Relaxed structures from a DFT study of interstitial B at the perfect 60° dislocation in Si (Fd-3m)

They can include metastable forms and reference structures, such as a clean host or a free molecule. Learned potentials proposed many of the starting structures, and made any amorphous part.

The defect in the dipole's cell (BSi576, charge +1), relaxed in r2SCAN:
577
Lattice="18.2425 -18.9558 -1.0481 21.6862 18.9558 0.6063 0 0 15.3992" pbc="T T T"
Si 17.63 -2.764 -0.058
Si 24.02 -0.322 -0.091
Si 19.817 -16.2 0.009
Si 22.104 -15.402 0.023
Si 15.479 -3.604 0.009
Si 22.149 -3.519 -0.022
Si 24.376 -2.694 0.013
Si 15.474 -15.432 0.063
Si 15.633 -13.079 0.133
Si 22.271 -13.033 0.072
Si 24.546 -12.271 0.113
Si 17.842 -12.245 0.088
Si 17.895 -9.882 0.107
Si 24.593 -9.876 0.111
Si 20.109 -9.072 0.083
Si 13.493 -6.848 0.145
Si 20.067 -6.703 0.054
Si 26.844 -6.652 0.128
Si 15.637 -5.959 0.088
Si 22.283 -5.897 0.054
Si 29.107 -3.312 0.124
Si 11.301 -3.18 0.144
Si 13.523 -9.171 0.175
Si 26.85 -9.079 0.171
Si 29.097 -5.768 0.185
Si 11.319 -9.915 0.339
Si 10.895 -0.932 0.333
Si 31.534 -2.654 0.363
Si 9.13 -6.142 0.481
Si 38.793 -0.425 0.513
Si 32.164 -0.337 0.459
Si 34.466 0.399 0.533
B 28.151 1.002 0.514
Si 6.915 -6.782 0.602
Si 9.146 -3.857 0.589
Si 34.935 2.734 0.725
Si 4.992 -2.746 0.755
Si 30.724 3.735 0.869
Si 32.984 6.723 0.878
Si 5.435 -0.411 0.97
Si 7.71 0.308 1.04
Si 1.143 0.413 0.973
Si 30.761 6.048 0.993
Si 8.399 2.618 1.135
Si 28.598 9.868 1.134
Si 28.544 2.973 1.243
Si 10.841 3.287 1.343
Si 10.84 5.74 1.297
Si 26.432 6.818 1.323
Si 13.087 9.055 1.315
Si 26.399 9.139 1.301
Si 24.302 13.069 1.345
Si 24.439 3.599 1.426
Si 17.673 5.911 1.429
Si 24.286 5.95 1.368
Si 13.093 6.63 1.359
Si 19.883 6.712 1.423
Si 19.834 9.075 1.396
Si 15.343 9.858 1.374
Si 22.044 9.882 1.367
Si 22.096 12.241 1.392
Si 15.393 12.253 1.374
Si 17.666 13.019 1.413
Si 24.459 15.42 1.417
Si 15.621 2.722 1.494
Si 22.297 2.756 1.534
Si 17.828 3.546 1.51
Si 17.834 15.387 1.463
Si 20.119 16.188 1.475
Si 13.979 -0.461 1.675
Si 20.551 -0.409 1.717
Si 16.118 0.386 1.663
Si 22.728 0.418 1.742
Si 18.752 -15.396 1.945
Si 18.764 -3.565 1.882
Si 14.379 -2.811 1.927
Si 20.95 -2.755 1.873
Si 27.289 -0.387 1.923
Si 16.514 -16.236 1.968
Si 18.927 -13.036 2.002
Si 21.167 -12.234 1.997
Si 21.222 -9.865 2.007
Si 16.799 -9.093 2.036
Si 23.462 -9.076 2.025
Si 16.743 -6.741 2.012
Si 23.43 -6.692 1.991
Si 18.928 -5.924 1.969
Si 25.67 -5.884 2.037
Si 12.366 -3.911 2.047
Si 25.574 -3.496 1.968
Si 27.861 -2.686 2.042
Si 14.582 -12.252 2.066
Si 14.614 -9.919 2.095
Si 27.974 -9.926 2.115
Si 30.234 -6.627 2.139
Si 12.434 -6.194 2.122
Si 32.523 -5.889 2.249
Si 10.232 -9.173 2.301
Si 32.651 -3.504 2.291
Si 29.118 0.868 2.298
Si 10.229 -6.871 2.364
Si 34.994 -2.766 2.351
Si 35.497 -0.434 2.441
Si 31.422 0.709 2.427
Si 5.866 -5.962 2.549
Si 8.127 -2.951 2.548
Si 37.767 0.382 2.453
Si 5.94 -3.636 2.648
Si 33.979 3.639 2.672
Si 10.848 -0.901 2.777
Si 31.773 2.99 2.771
Si 34.062 5.961 2.776
Si 2.188 -0.397 2.899
Si 4.476 0.405 2.938
Si 8.569 -0.67 2.961
Si 4.95 2.743 2.995
Si 29.707 6.811 2.964
Si 29.695 9.118 3.026
Si 7.298 3.464 3.061
Si 7.418 5.855 3.095
Si 27.55 6.012 3.209
Si 9.708 6.594 3.2
Si 11.964 9.895 3.222
Si 25.307 9.937 3.217
Si 12.148 2.62 3.323
Si 27.631 3.667 3.309
Si 14.284 5.873 3.305
Si 16.517 6.69 3.342
Si 23.183 6.733 3.299
Si 16.481 9.069 3.308
Si 23.134 9.088 3.283
Si 18.718 9.86 3.322
Si 18.774 12.228 3.335
Si 25.345 12.264 3.255
Si 21.013 13.032 3.327
Si 25.529 2.787 3.365
Si 14.394 3.491 3.383
Si 21.166 3.565 3.44
Si 21 5.922 3.354
Si 21.191 15.392 3.389
Si 23.434 16.222 3.37
Si 12.692 0.302 3.503
Si 18.988 2.748 3.456
Si 17.228 -0.424 3.628
Si 19.393 0.402 3.618
Si 23.853 -0.409 3.71
Si 25.992 0.471 3.675
Si 22.109 -3.562 3.819
Si 17.64 -2.766 3.797
Si 19.816 -16.196 3.86
Si 15.469 -15.428 3.905
Si 22.1 -15.394 3.871
Si 22.269 -13.028 3.921
Si 17.84 -12.251 3.936
Si 20.101 -9.086 3.931
Si 20.05 -6.722 3.899
Si 15.643 -5.957 3.942
Si 22.263 -5.927 3.901
Si 15.492 -3.602 3.853
Si 11.223 -3.002 3.856
Si 24.324 -2.747 3.852
Si 15.63 -13.075 3.973
Si 24.543 -12.268 3.96
Si 17.888 -9.891 3.955
Si 24.593 -9.875 3.959
Si 26.851 -9.082 4.021
Si 13.514 -6.872 4.049
Si 26.848 -6.658 3.984
Si 29.124 -3.352 4.023
Si 13.544 -9.182 4.053
Si 29.108 -5.793 4.052
Si 11.337 -9.903 4.195
Si 31.544 -2.66 4.215
Si 9.137 -6.102 4.316
Si 32.198 -0.348 4.333
Si 6.924 -6.761 4.439
Si 9.138 -3.802 4.41
Si 38.801 -0.429 4.369
Si 34.491 0.398 4.38
Si 5.016 -2.747 4.621
Si 34.928 2.738 4.571
Si 33.012 6.745 4.738
Si 1.13 0.42 4.817
Si 30.79 3.792 4.775
Si 5.533 -0.422 4.861
Si 30.796 6.089 4.858
Si 7.879 0.288 4.978
Si 8.431 2.624 4.995
Si 28.599 9.884 4.973
Si 26.425 6.835 5.101
Si 26.397 9.153 5.107
Si 10.857 3.293 5.202
Si 10.846 5.744 5.152
Si 24.289 5.939 5.213
Si 13.097 6.631 5.211
Si 13.089 9.055 5.168
Si 19.833 9.075 5.248
Si 15.344 9.855 5.226
Si 22.044 9.883 5.216
Si 15.396 12.247 5.23
Si 22.097 12.243 5.243
Si 24.307 13.068 5.204
Si 15.608 2.722 5.341
Si 28.705 2.964 5.278
Si 24.433 3.583 5.291
Si 17.669 5.908 5.28
Si 19.88 6.71 5.277
Si 17.667 13.014 5.264
Si 17.839 15.379 5.318
Si 24.473 15.422 5.281
Si 20.118 16.187 5.324
Si 22.287 2.751 5.376
Si 17.822 3.54 5.361
Si 13.846 -0.504 5.498
Si 16.012 0.375 5.497
Si 20.526 -0.42 5.568
Si 27.232 -0.332 5.635
Si 22.679 0.408 5.577
Si 18.761 -3.575 5.736
Si 20.943 -2.764 5.723
Si 16.507 -16.231 5.818
Si 18.749 -15.401 5.798
Si 21.164 -12.241 5.85
Si 23.416 -6.709 5.841
Si 18.93 -5.932 5.821
Si 12.294 -3.738 5.81
Si 25.539 -3.516 5.808
Si 14.382 -2.812 5.765
Si 18.923 -13.041 5.854
Si 14.593 -12.275 5.923
Si 21.215 -9.873 5.859
Si 16.801 -9.096 5.888
Si 23.455 -9.088 5.876
Si 16.746 -6.742 5.864
Si 12.389 -6.063 5.938
Si 25.651 -5.898 5.883
Si 27.785 -2.648 5.857
Si 14.629 -9.949 5.955
Si 27.975 -9.924 5.966
Si 30.24 -6.635 6
Si 10.239 -9.144 6.143
Si 32.526 -5.887 6.103
Si 32.658 -3.499 6.149
Si 10.223 -6.842 6.204
Si 35.001 -2.764 6.203
Si 35.51 -0.433 6.298
Si 37.777 0.384 6.308
Si 31.377 0.655 6.262
Si 5.884 -5.959 6.401
Si 8.191 -2.952 6.42
Si 29.087 0.87 6.36
Si 5.986 -3.628 6.511
Si 33.997 3.627 6.538
Si 31.81 2.94 6.635
Si 34.072 5.952 6.63
Si 2.162 -0.391 6.733
Si 4.434 0.417 6.749
Si 4.947 2.748 6.837
Si 29.702 6.854 6.807
Si 8.773 -0.726 6.917
Si 7.296 3.478 6.902
Si 7.416 5.864 6.94
Si 29.699 9.153 6.87
Si 27.499 6.171 7.034
Si 9.707 6.599 7.049
Si 27.565 3.888 7.088
Si 23.191 6.734 7.142
Si 23.14 9.088 7.129
Si 11.967 9.891 7.078
Si 25.326 9.909 7.064
Si 25.364 12.248 7.103
Si 12.152 2.589 7.183
Si 25.553 2.789 7.21
Si 14.393 3.48 7.238
Si 14.281 5.865 7.158
Si 21.007 5.918 7.203
Si 16.514 6.685 7.193
Si 16.479 9.065 7.16
Si 18.715 9.859 7.173
Si 18.77 12.226 7.188
Si 21.007 13.032 7.176
Si 21.181 15.391 7.239
Si 23.418 16.227 7.214
Si 18.987 2.746 7.306
Si 21.169 3.559 7.29
Si 12.762 0.277 7.431
Si 17.209 -0.422 7.451
Si 23.811 -0.407 7.524
Si 19.378 0.399 7.459
Si 25.948 0.436 7.456
Si 17.628 -2.763 7.642
Si 19.818 -16.201 7.714
Si 22.105 -15.403 7.725
Si 15.479 -3.599 7.708
Si 22.103 -3.563 7.671
Si 24.311 -2.743 7.694
Si 15.477 -15.432 7.769
Si 15.633 -13.081 7.835
Si 22.27 -13.034 7.773
Si 17.839 -12.251 7.789
Si 24.545 -12.273 7.814
Si 17.888 -9.891 7.807
Si 24.592 -9.878 7.811
Si 20.1 -9.087 7.783
Si 13.5 -6.832 7.845
Si 20.048 -6.724 7.753
Si 26.843 -6.654 7.829
Si 15.642 -5.951 7.788
Si 22.26 -5.928 7.752
Si 29.096 -3.312 7.838
Si 11.304 -3.178 7.844
Si 13.54 -9.15 7.873
Si 26.849 -9.08 7.871
Si 29.097 -5.767 7.888
Si 11.34 -9.879 8.039
Si 10.898 -0.93 8.033
Si 31.537 -2.64 8.059
Si 9.131 -6.141 8.18
Si 38.801 -0.426 8.237
Si 32.223 -0.33 8.18
Si 34.499 0.396 8.235
Si 6.915 -6.78 8.299
Si 9.148 -3.856 8.288
Si 34.945 2.732 8.43
Si 4.993 -2.747 8.454
Si 30.787 3.847 8.585
Si 33.022 6.772 8.576
Si 5.434 -0.412 8.669
Si 7.71 0.308 8.739
Si 1.148 0.412 8.686
Si 30.807 6.132 8.69
Si 29.036 0.915 8.818
Si 8.398 2.617 8.834
Si 28.596 9.872 8.832
Si 28.629 3.164 8.992
Si 10.841 3.285 9.043
Si 10.84 5.738 8.998
Si 26.425 6.833 9.002
Si 13.09 9.049 9.02
Si 26.394 9.148 8.988
Si 24.304 13.069 9.039
Si 24.444 3.591 9.121
Si 17.674 5.911 9.129
Si 24.286 5.945 9.064
Si 13.094 6.626 9.062
Si 19.883 6.712 9.122
Si 19.835 9.076 9.095
Si 15.344 9.855 9.078
Si 22.043 9.89 9.057
Si 15.396 12.248 9.084
Si 22.095 12.246 9.086
Si 17.668 13.016 9.119
Si 24.459 15.42 9.114
Si 15.622 2.722 9.196
Si 22.298 2.75 9.227
Si 17.829 3.546 9.212
Si 17.837 15.384 9.177
Si 20.121 16.188 9.181
Si 13.983 -0.458 9.384
Si 20.526 -0.415 9.425
Si 27.174 -0.306 9.384
Si 16.124 0.387 9.377
Si 22.695 0.407 9.433
Si 18.75 -15.399 9.649
Si 18.757 -3.569 9.584
Si 25.542 -3.501 9.649
Si 14.383 -2.808 9.631
Si 20.94 -2.761 9.573
Si 16.512 -16.238 9.674
Si 18.924 -13.039 9.705
Si 21.164 -12.239 9.699
Si 21.217 -9.871 9.709
Si 16.795 -9.098 9.737
Si 23.456 -9.083 9.726
Si 16.739 -6.745 9.713
Si 23.419 -6.703 9.689
Si 18.923 -5.929 9.67
Si 25.653 -5.887 9.729
Si 12.369 -3.906 9.749
Si 27.782 -2.614 9.691
Si 14.572 -12.262 9.767
Si 14.61 -9.925 9.795
Si 27.973 -9.925 9.815
Si 30.23 -6.627 9.838
Si 12.439 -6.188 9.823
Si 10.237 -9.16 10.001
Si 32.518 -5.883 9.952
Si 32.635 -3.494 9.994
Si 31.14 0.707 9.985
Si 10.233 -6.86 10.066
Si 34.981 -2.762 10.056
Si 5.868 -5.961 10.249
Si 8.129 -2.951 10.247
Si 35.471 -0.428 10.167
Si 37.751 0.382 10.171
Si 5.942 -3.635 10.348
Si 31.743 2.933 10.449
Si 33.947 3.613 10.368
Si 10.848 -0.898 10.478
Si 34.051 5.944 10.472
Si 2.192 -0.4 10.607
Si 4.48 0.404 10.641
Si 8.57 -0.669 10.66
Si 4.951 2.742 10.697
Si 29.713 6.835 10.661
Si 29.698 9.137 10.728
Si 7.298 3.463 10.762
Si 7.418 5.854 10.795
Si 27.538 6.077 10.905
Si 9.707 6.595 10.9
Si 11.962 9.895 10.922
Si 25.307 9.944 10.91
Si 12.149 2.621 11.024
Si 27.615 3.759 11.002
Si 14.285 5.872 11.007
Si 16.519 6.688 11.043
Si 23.175 6.759 10.977
Si 16.483 9.067 11.01
Si 23.13 9.106 10.973
Si 18.721 9.858 11.023
Si 18.777 12.226 11.038
Si 25.346 12.268 10.952
Si 21.015 13.031 11.028
Si 25.539 2.806 11.054
Si 14.396 3.49 11.085
Si 21.171 3.562 11.134
Si 21.002 5.922 11.051
Si 21.193 15.39 11.093
Si 23.437 16.218 11.072
Si 12.691 0.303 11.207
Si 18.992 2.747 11.158
Si 17.248 -0.42 11.346
Si 19.421 0.406 11.345
Si 26.043 0.483 11.266
Si 23.898 -0.394 11.375
Si 22.111 -3.554 11.52
Si 17.646 -2.765 11.503
Si 24.325 -2.739 11.545
Si 19.817 -16.198 11.562
Si 15.453 -15.433 11.604
Si 22.101 -15.395 11.573
Si 22.269 -13.029 11.622
Si 17.834 -12.252 11.637
Si 20.099 -9.085 11.632
Si 20.051 -6.719 11.6
Si 15.645 -5.955 11.644
Si 22.264 -5.922 11.6
Si 15.497 -3.6 11.557
Si 11.224 -2.999 11.558
Si 15.622 -13.079 11.674
Si 24.543 -12.268 11.661
Si 17.886 -9.891 11.656
Si 24.591 -9.875 11.659
Si 26.847 -9.079 11.719
Si 26.838 -6.654 11.676
Si 29.089 -5.773 11.731
Si 29.079 -3.325 11.674
Si 13.543 -9.183 11.753
Si 13.515 -6.872 11.75
Si 11.336 -9.905 11.894
Si 31.49 -2.641 11.9
Si 9.14 -6.096 12.018
Si 31.985 -0.293 11.962
Si 6.926 -6.754 12.143
Si 9.139 -3.798 12.112
Si 38.794 -0.43 12.077
Si 34.354 0.413 12.055
Si 5.019 -2.748 12.321
Si 34.907 2.731 12.263
Si 30.788 3.782 12.449
Si 33.008 6.741 12.432
Si 1.127 0.417 12.523
Si 30.792 6.081 12.548
Si 5.539 -0.423 12.561
Si 7.882 0.288 12.678
Si 8.432 2.624 12.695
Si 28.603 9.893 12.679
Si 26.418 6.876 12.8
Si 26.394 9.183 12.813
Si 28.677 3.01 12.941
Si 10.856 3.295 12.902
Si 24.413 3.663 12.93
Si 10.846 5.745 12.852
Si 24.277 6 12.894
Si 13.097 6.632 12.911
Si 13.089 9.057 12.867
Si 19.835 9.073 12.948
Si 15.344 9.857 12.926
Si 22.045 9.885 12.915
Si 22.099 12.243 12.943
Si 15.394 12.25 12.928
Si 24.31 13.063 12.907
Si 15.611 2.722 13.043
Si 17.671 5.906 12.98
Si 19.883 6.708 12.975
Si 17.666 13.015 12.965
Si 17.833 15.381 13.017
Si 24.477 15.417 12.983
Si 20.115 16.185 13.026
Si 22.3 2.76 13.072
Si 17.825 3.539 13.061
Si 13.848 -0.504 13.2
Si 27.2 -0.35 13.187
Si 16.015 0.375 13.201
Si 20.619 -0.394 13.291
Si 22.808 0.435 13.306
Si 18.779 -3.561 13.441
Si 20.968 -2.747 13.431
Si 16.499 -16.233 13.512
Si 18.744 -15.402 13.495
Si 21.163 -12.24 13.549
Si 23.418 -6.703 13.54
Si 18.939 -5.921 13.523
Si 12.296 -3.738 13.511
Si 25.542 -3.51 13.505
Si 14.383 -2.812 13.466
Si 27.778 -2.643 13.537
Si 18.921 -13.041 13.552
Si 14.584 -12.276 13.623
Si 21.216 -9.871 13.558
Si 16.8 -9.093 13.589
Si 23.455 -9.084 13.576
Si 16.753 -6.737 13.565
Si 12.391 -6.062 13.639
Si 25.652 -5.893 13.583
Si 14.626 -9.951 13.656
Si 27.974 -9.92 13.663
Si 30.231 -6.62 13.684
Si 10.245 -9.141 13.842
Si 32.518 -5.874 13.794
Si 32.637 -3.482 13.827
Si 10.226 -6.839 13.906
Si 34.982 -2.758 13.895
Si 35.434 -0.417 13.964
Si 37.733 0.387 13.996
Si 31.247 0.675 13.985
Si 28.929 0.914 14.029
Si 5.884 -5.958 14.105
Si 8.19 -2.951 14.121
Si 5.986 -3.628 14.213
Si 33.981 3.621 14.23
Si 31.791 2.927 14.317
Si 34.06 5.945 14.328
Si 2.169 -0.394 14.43
Si 4.439 0.417 14.448
Si 4.949 2.748 14.537
Si 29.719 6.859 14.505
Si 8.772 -0.727 14.618
Si 7.298 3.479 14.602
Si 7.417 5.865 14.64
Si 29.709 9.157 14.573
Si 27.549 3.95 14.747
Si 27.509 6.223 14.737
Si 9.707 6.602 14.748
Si 25.508 2.925 14.841
Si 23.188 6.745 14.845
Si 23.137 9.095 14.833
Si 11.963 9.901 14.771
Si 25.326 9.911 14.777
Si 25.365 12.248 14.812
Si 12.151 2.59 14.882
Si 14.392 3.481 14.937
Si 14.281 5.866 14.857
Si 21.008 5.919 14.904
Si 16.515 6.685 14.892
Si 16.479 9.065 14.858
Si 18.716 9.857 14.872
Si 18.771 12.225 14.886
Si 21.009 13.027 14.877
Si 21.183 15.387 14.938
Si 23.42 16.224 14.913
Si 18.993 2.747 15.006
Si 21.176 3.559 14.988
Si 17.225 -0.422 15.146
Si 12.756 0.277 15.127
Si 26.178 0.661 15.063
Si 19.402 0.401 15.154
